Relaxed structures: P-4m2 HgCdTe2(112) [zincblende (110)] on F-43m BeSe(110)

1 cell of HgCdTe2(112) on 3 of BeSe(110), with [1-10] along [1-1-2]; the film is strained by −3.1% and −3.4% in the plane and +3.4% along its normal. The learned potential PET-MAD placed the film on the substrate, for up to three pairs of terminations. DFT then relaxed up to 6 Å on each side of the interface, with the rest of the substrate held and the rest of the film rigid, and the same atoms of each slab alone.

The strained slab of P-4m2 HgCdTe2(112) [zincblende (110)] alone (10 Cd, 10 Hg and 20 Te atoms), relaxed in r2SCAN+rVV10:
40
Lattice="3.6455 5.1555 0 -7.291 5.1555 0 0 0 35.84" pbc="T T F"
Te -0.155 0.206 6.897
Te -3.818 2.739 6.944
Cd -1.211 2.586 7.792
Hg -4.841 5.141 7.806
Hg 2.799 4.425 9.415
Cd -0.906 6.888 9.455
Te -0.031 4.231 9.642
Te -3.706 6.846 9.63
Te -0.077 0.308 11.943
Te -3.768 2.889 11.942
Cd -4.587 5.546 11.932
Hg -0.97 2.965 11.953
Te -0.067 4.168 14.332
Cd 2.714 4.25 14.321
Te -3.757 6.748 14.332
Hg -0.959 6.824 14.342
Te -0.102 0.296 16.721
Te -3.702 2.872 16.722
Cd -0.921 2.954 16.711
Hg -4.595 5.528 16.732
Te -0.091 4.156 19.111
Hg 2.707 4.232 19.122
Te -3.692 6.731 19.111
Cd -0.911 6.813 19.1
Te -0.036 0.279 21.501
Te -3.726 2.859 21.5
Hg -0.928 2.935 21.511
Cd -4.546 5.517 21.49
Te -0.026 4.138 23.89
Cd 2.755 4.221 23.879
Te -3.716 6.719 23.89
Hg -0.918 6.795 23.901
Te 0.019 0.326 26.202
Te -3.667 2.926 26.217
Cd -0.869 2.986 26.346
Hg -4.423 5.668 26.425
Hg 2.43 3.867 28.042
Cd -1.174 6.407 28.064
Te -0.193 3.972 28.896
Te -3.786 6.616 28.958
